Relaxed structures from a DFT study of a free-standing 0.75 nm diameter [111] nanowire of CoSi (P213); 32 atoms per repeat

They can include metastable forms, forms that only their symmetry keeps from distorting, and reference structures, such as a clean host or a free molecule. Many lattices were held, and may come from another functional.

A wire (16 Co and 16 Si atoms), relaxed in PBEsol:
32
Lattice="7.5921 0 0 0 18.5 0 0 -9.25 16.0215" pbc="T F F"
Co 1.932 5.206 5.023
Co 7.174 4.792 5.29
Si 5.64 3.015 5.485
Co 4.654 4.976 5.577
Si 5.96 6.759 5.777
Si 0.837 6.791 6.099
Si 2.899 3.665 6.162
Si 3.187 6.528 6.257
Si 0.329 2.959 6.401
Co 6.04 1.564 7.094
Co 1.027 4.881 7.398
Si 6.386 4.909 7.374
Si 3.855 1.332 7.614
Co 4.643 3.556 7.702
Co 7.058 7.071 7.791
Si 0.43 1.029 7.905
Co 2.049 2.529 7.886
Co 4.669 6.241 7.859
Co 2.22 6.904 8.277
Si 2.959 4.786 8.572
Co 7.155 3.128 8.687
Si 5.353 8.245 8.692
Si 5.42 1.862 9.347
Si 0.509 6.064 9.476
Si 5.468 4.331 9.703
Co 3.562 3.122 9.953
Si 1.337 3.311 9.999
Co 5.952 6.491 10.024
Si 3.741 6.866 10.006
Co 2.26 5.249 10.662
Co 7.332 4.61 10.877
Co 4.497 5.229 11.375

A wire (16 Co and 16 Si atoms), relaxed in r2SCAN:
32
Lattice="7.5921 0 0 0 18.5 0 0 -9.25 16.0215" pbc="T F F"
Co 1.909 5.165 5.045
Co 7.169 4.792 5.324
Si 5.65 3.012 5.487
Co 4.652 4.963 5.577
Si 5.962 6.741 5.798
Si 0.837 6.767 6.136
Si 2.905 3.656 6.19
Si 3.172 6.509 6.242
Si 0.324 2.959 6.415
Co 6.04 1.552 7.079
Co 1.039 4.852 7.437
Si 6.397 4.91 7.431
Si 3.865 1.307 7.53
Co 4.653 3.555 7.712
Si 0.434 0.992 7.843
Co 4.666 6.254 7.826
Co 7.05 7.086 7.807
Co 2.056 2.479 7.872
Co 2.214 6.918 8.274
Si 2.994 4.809 8.565
Co 7.142 3.071 8.696
Si 5.33 8.261 8.702
Si 5.359 1.837 9.321
Si 0.511 6.204 9.548
Si 5.509 4.255 9.755
Si 1.345 3.38 9.927
Co 3.558 3.167 9.984
Co 5.93 6.451 9.99
Si 3.747 6.912 9.987
Co 2.263 5.305 10.625
Co 7.363 4.641 10.867
Co 4.491 5.24 11.353

A wire (16 Co and 16 Si atoms, net moment 14.1 μB), relaxed in r2SCAN:
32
Lattice="7.5921 0 0 0 18.5 0 0 -9.25 16.0215" pbc="T F F"
Co 1.908 5.152 4.985
Co 7.182 4.817 5.229
Si 5.694 2.994 5.497
Co 4.662 4.966 5.555
Si 5.96 6.824 5.78
Si 0.829 6.766 6.118
Si 2.92 3.655 6.151
Si 0.442 2.995 6.28
Si 3.167 6.478 6.255
Co 5.984 1.4 7.056
Si 6.369 4.903 7.281
Co 0.984 4.9 7.525
Co 4.645 3.475 7.681
Si 0.459 1.008 7.754
Co 7.048 7.123 7.816
Si 3.837 1.274 7.914
Co 2.063 2.546 7.868
Co 4.665 6.18 7.894
Co 2.221 6.928 8.264
Si 2.992 4.778 8.537
Co 7.14 3.103 8.551
Si 5.292 8.205 8.702
Si 5.504 1.934 9.442
Si 5.453 4.449 9.586
Si 0.508 6.329 9.592
Si 1.304 3.317 9.908
Co 3.579 3.12 9.987
Si 3.725 6.854 10.012
Co 5.947 6.623 10.198
Co 2.231 5.258 10.627
Co 7.315 4.643 10.811
Co 4.506 5.004 11.491
